Relaxed surfaces of RbCs5PtTe2 (Pnma)

Miller indices refer to the conventional cell with roughly a = 26.7 Å, b = 5.7 Å, c = 10.8 Å. A slab's termination, or an adsorbate's site, needn't be the most stable one. Unless it was free, the lattice is the bulk crystal's, which may come from another functional.

A (013) slab (80 Cs, 16 Pt, 16 Rb and 32 Te atoms), relaxed in r2SCAN+rVV10 with the first 72 atoms held:
144
Lattice="20.1621 0 0 0 26.6655 0 0 0 31.878" pbc="T T F"
Cs 18.096 4.748 13.748
Cs 8.015 8.584 13.748
Cs 18.127 13.584 13.796
Cs 8.046 26.414 13.796
Cs 8.094 17.723 13.872
Cs 18.175 22.275 13.872
Te 11.619 15.69 14.131
Te 1.538 24.308 14.131
Te 1.61 15.611 14.245
Te 11.691 24.387 14.245
Pt 11.709 6.587 14.273
Pt 1.628 6.746 14.273
Rb 5.034 14.688 14.345
Cs 15.115 16.782 14.344
Cs 5.034 23.216 14.344
Rb 15.115 25.311 14.345
Cs 5.043 6.13 14.359
Cs 15.125 7.203 14.359
Rb 11.848 1.355 14.492
Cs 1.767 3.449 14.492
Cs 11.848 9.883 14.492
Rb 1.767 11.978 14.492
Cs 11.839 19.463 14.477
Cs 1.758 20.535 14.477
Te 15.272 2.279 14.592
Te 5.191 11.054 14.592
Pt 5.173 19.92 14.563
Pt 15.254 20.079 14.563
Te 5.263 2.357 14.705
Te 15.344 10.975 14.705
Cs 18.917 0.251 15.04
Cs 8.788 4.391 14.965
Cs 18.869 8.942 14.965
Cs 8.836 13.082 15.04
Cs 18.948 18.081 15.089
Cs 8.867 21.917 15.089
Cs 13.307 4.748 16.789
Cs 3.226 8.584 16.789
Cs 13.338 13.584 16.838
Cs 3.257 26.414 16.838
Cs 3.305 17.723 16.913
Cs 13.386 22.275 16.913
Te 6.83 15.69 17.173
Te 16.911 24.308 17.173
Pt 6.92 6.587 17.315
Pt 17.001 6.746 17.315
Te 16.983 15.611 17.286
Te 6.902 24.387 17.286
Cs 0.254 6.13 17.401
Cs 10.336 7.203 17.401
Rb 0.245 14.688 17.387
Cs 10.326 16.782 17.386
Cs 0.245 23.216 17.386
Rb 10.326 25.311 17.387
Rb 7.059 1.355 17.533
Cs 17.14 3.449 17.534
Cs 7.059 9.883 17.534
Rb 17.14 11.978 17.533
Cs 7.05 19.463 17.519
Cs 17.131 20.535 17.519
Te 10.483 2.279 17.633
Te 0.402 11.054 17.633
Pt 0.384 19.92 17.605
Pt 10.465 20.079 17.605
Te 0.474 2.357 17.747
Te 10.555 10.975 17.747
Cs 3.999 4.391 18.006
Cs 14.08 8.942 18.006
Cs 14.128 0.251 18.082
Cs 4.047 13.082 18.082
Cs 14.159 18.081 18.13
Cs 4.078 21.917 18.13
Cs 11.284 3.484 8.19
Cs 1.203 9.849 8.19
Cs 14.727 6.286 8.278
Cs 4.646 7.047 8.278
Te 14.847 2.711 8.754
Te 4.766 10.621 8.754
Cs 18.541 4.489 9.046
Pt 1.442 6.665 9.012
Pt 11.523 6.668 9.012
Cs 8.46 8.844 9.046
Cs 2.964 13.46 10.595
Cs 13.045 26.538 10.595
Rb 9.807 14.715 10.965
Rb 19.888 25.284 10.965
Cs 2.755 4.898 11.136
Cs 12.836 8.435 11.136
Cs 6.562 3.355 11.171
Cs 16.643 9.978 11.171
Rb 16.751 1.318 11.288
Rb 6.67 12.014 11.288
Pt 6.388 6.571 11.433
Pt 16.469 6.762 11.433
Te 6.511 15.612 11.363
Te 16.592 24.386 11.363
Cs 9.759 5.892 11.504
Cs 19.84 7.44 11.504
Te 0.05 2.155 11.586
Te 9.978 2.156 11.601
Te 10.132 11.177 11.586
Te 20.059 11.177 11.601
Cs 13.502 4.433 11.813
Cs 3.421 8.9 11.813
Cs 3.94 18.023 12.127
Cs 14.021 21.975 12.127
Cs 3.206 0.367 12.254
Cs 13.287 12.966 12.254
Cs 8.887 13.7 19.624
Cs 18.968 26.298 19.624
Cs 8.154 4.691 19.751
Cs 18.235 8.642 19.751
Cs 18.753 17.765 20.065
Cs 8.672 22.233 20.065
Te 2.115 15.489 20.277
Te 12.043 15.488 20.292
Te 1.962 24.51 20.292
Te 12.197 24.51 20.277
Cs 2.334 19.225 20.374
Pt 5.706 19.903 20.445
Pt 15.787 20.095 20.445
Cs 12.415 20.773 20.374
Te 5.582 2.279 20.515
Te 15.663 11.054 20.515
Rb 15.504 14.651 20.59
Rb 5.423 25.347 20.59
Cs 5.532 16.687 20.707
Cs 9.339 18.231 20.742
Cs 19.42 21.767 20.742
Cs 15.613 23.311 20.707
Rb 2.286 1.382 20.913
Rb 12.367 11.951 20.913
Cs 9.129 0.127 21.283
Cs 19.21 13.205 21.283
Cs 13.715 17.822 22.832
Cs 3.633 22.176 22.832
Pt 0.57 20 22.866
Pt 10.651 19.998 22.866
Te 17.408 16.044 23.124
Te 7.327 23.954 23.124
Cs 17.529 19.619 23.6
Cs 7.448 20.379 23.6
Cs 0.809 16.816 23.688
Cs 10.89 23.182 23.688

A (001) slab (20 Cs, 4 Pt, 4 Rb and 8 Te atoms), relaxed in r2SCAN+rVV10 with the first 21 atoms held:
36
Lattice="5.6732 0 0 0 26.6655 0 0 0 25.8949" pbc="T T F"
Cs 1.418 18.109 7.049
Cs 1.418 0.135 7.111
Cs 1.418 8.818 7.213
Te 4.255 2.286 7.8
Te 4.255 10.973 7.932
Cs 4.255 23.087 8.016
Rb 4.255 14.518 8.106
Pt 4.255 19.768 8.105
Cs 4.255 5.993 8.248
Cs 1.418 3.449 9.808
Rb 1.418 11.978 9.809
Cs 1.418 20.535 9.826
Pt 1.418 6.746 10.068
Te 1.418 15.611 10.101
Te 1.418 24.308 10.236
Cs 4.255 18.081 10.903
Cs 4.255 0.251 10.961
Cs 4.255 8.942 11.05
Cs 4.255 22.275 12.345
Cs 4.255 13.584 12.434
Cs 4.255 4.748 12.492
Cs 1.418 7.366 13.322
Te 1.418 11.068 13.347
Pt 1.418 20.115 13.266
Te 1.418 2.376 13.52
Cs 1.418 16.814 13.615
Rb 1.418 25.402 13.627
Pt 4.255 6.61 15.114
Cs 4.255 19.369 15.12
Rb 4.255 1.214 15.447
Cs 4.255 9.832 15.499
Te 4.255 24.321 15.453
Te 4.255 15.683 15.608
Cs 1.418 22.167 16.157
Cs 1.418 5.067 16.276
Cs 1.418 13.562 16.384

A (001) slab with H added as an adsorbate (20 Cs, 1 H, 4 Pt, 4 Rb and 8 Te atoms, net moment 1 μB), relaxed in r2SCAN+rVV10 with the first 21 atoms held:
37
Lattice="5.6732 0 0 0 26.6655 0 0 0 25.8949" pbc="T T F"
Cs 1.418 18.109 7.049
Cs 1.418 0.135 7.111
Cs 1.418 8.818 7.213
Te 4.255 2.286 7.8
Te 4.255 10.973 7.932
Cs 4.255 23.087 8.016
Rb 4.255 14.518 8.106
Pt 4.255 19.768 8.105
Cs 4.255 5.993 8.248
Cs 1.418 3.449 9.808
Rb 1.418 11.978 9.809
Cs 1.418 20.535 9.826
Pt 1.418 6.746 10.068
Te 1.418 15.611 10.101
Te 1.418 24.308 10.236
Cs 4.255 18.081 10.903
Cs 4.255 0.251 10.961
Cs 4.255 8.942 11.05
Cs 4.255 22.275 12.345
Cs 4.255 13.584 12.434
Cs 4.255 4.748 12.492
Cs 1.418 7.411 13.316
Pt 1.418 20.119 13.259
Te 1.418 11.093 13.353
Te 1.419 2.412 13.545
Cs 1.418 16.82 13.612
Rb 1.418 25.429 13.624
Cs 4.255 19.374 15.122
Pt 4.257 6.719 15.273
Te 4.255 24.333 15.435
Rb 4.256 1.222 15.483
Cs 4.255 9.942 15.568
Te 4.255 15.691 15.601
Cs 1.418 22.182 16.149
Cs 1.423 5.1 16.375
Cs 1.418 13.583 16.402
H 4.262 6.367 16.854

A (001) slab with H added as an adsorbate (20 Cs, 1 H, 4 Pt, 4 Rb and 8 Te atoms, net moment 1 μB), relaxed in r2SCAN+rVV10 with the first 21 atoms held:
37
Lattice="5.6732 0 0 0 26.6655 0 0 0 25.8949" pbc="T T F"
Cs 1.418 18.109 7.049
Cs 1.418 0.135 7.111
Cs 1.418 8.818 7.213
Te 4.255 2.286 7.8
Te 4.255 10.973 7.932
Cs 4.255 23.087 8.016
Rb 4.255 14.518 8.106
Pt 4.255 19.768 8.105
Cs 4.255 5.993 8.248
Cs 1.418 3.449 9.808
Rb 1.418 11.978 9.809
Cs 1.418 20.535 9.826
Pt 1.418 6.746 10.068
Te 1.418 15.611 10.101
Te 1.418 24.308 10.236
Cs 4.255 18.081 10.903
Cs 4.255 0.251 10.961
Cs 4.255 8.942 11.05
Cs 4.255 22.275 12.345
Cs 4.255 13.584 12.434
Cs 4.255 4.748 12.492
Pt 1.419 20.107 13.267
Cs 1.41 7.304 13.354
Te 1.417 11.056 13.352
Te 1.423 2.423 13.472
Cs 1.418 16.817 13.617
Rb 1.42 25.471 13.61
Cs 4.255 19.369 15.129
Pt 4.252 6.453 15.221
Rb 4.261 1.338 15.421
Te 4.256 24.389 15.418
Cs 4.253 10.032 15.558
Te 4.255 15.674 15.607
H 4.268 4.906 15.735
Cs 1.419 22.234 16.115
Cs 1.428 4.929 16.445
Cs 1.418 13.584 16.406

A (001) slab with H added as an adsorbate (20 Cs, 1 H, 4 Pt, 4 Rb and 8 Te atoms, net moment 1 μB), relaxed in r2SCAN+rVV10 with the first 21 atoms held:
37
Lattice="5.6732 0 0 0 26.6655 0 0 0 25.8949" pbc="T T F"
Cs 1.418 18.109 7.049
Cs 1.418 0.135 7.111
Cs 1.418 8.818 7.213
Te 4.255 2.286 7.8
Te 4.255 10.973 7.932
Cs 4.255 23.087 8.016
Rb 4.255 14.518 8.106
Pt 4.255 19.768 8.105
Cs 4.255 5.993 8.248
Cs 1.418 3.449 9.808
Rb 1.418 11.978 9.809
Cs 1.418 20.535 9.826
Pt 1.418 6.746 10.068
Te 1.418 15.611 10.101
Te 1.418 24.308 10.236
Cs 4.255 18.081 10.903
Cs 4.255 0.251 10.961
Cs 4.255 8.942 11.05
Cs 4.255 22.275 12.345
Cs 4.255 13.584 12.434
Cs 4.255 4.748 12.492
Pt 1.403 20.209 13.245
Cs 1.418 7.394 13.326
Te 1.418 11.099 13.357
Te 1.418 2.302 13.507
Cs 1.42 16.634 13.656
Rb 1.419 25.198 13.686
H 1.451 21.716 13.834
Pt 4.255 6.622 15.101
Cs 4.247 19.471 15.073
Rb 4.255 1.14 15.423
Cs 4.255 9.853 15.506
Te 4.256 24.259 15.606
Te 4.257 15.701 15.693
Cs 1.419 5.024 16.238
Cs 1.42 13.559 16.454
Cs 1.418 22.324 16.702
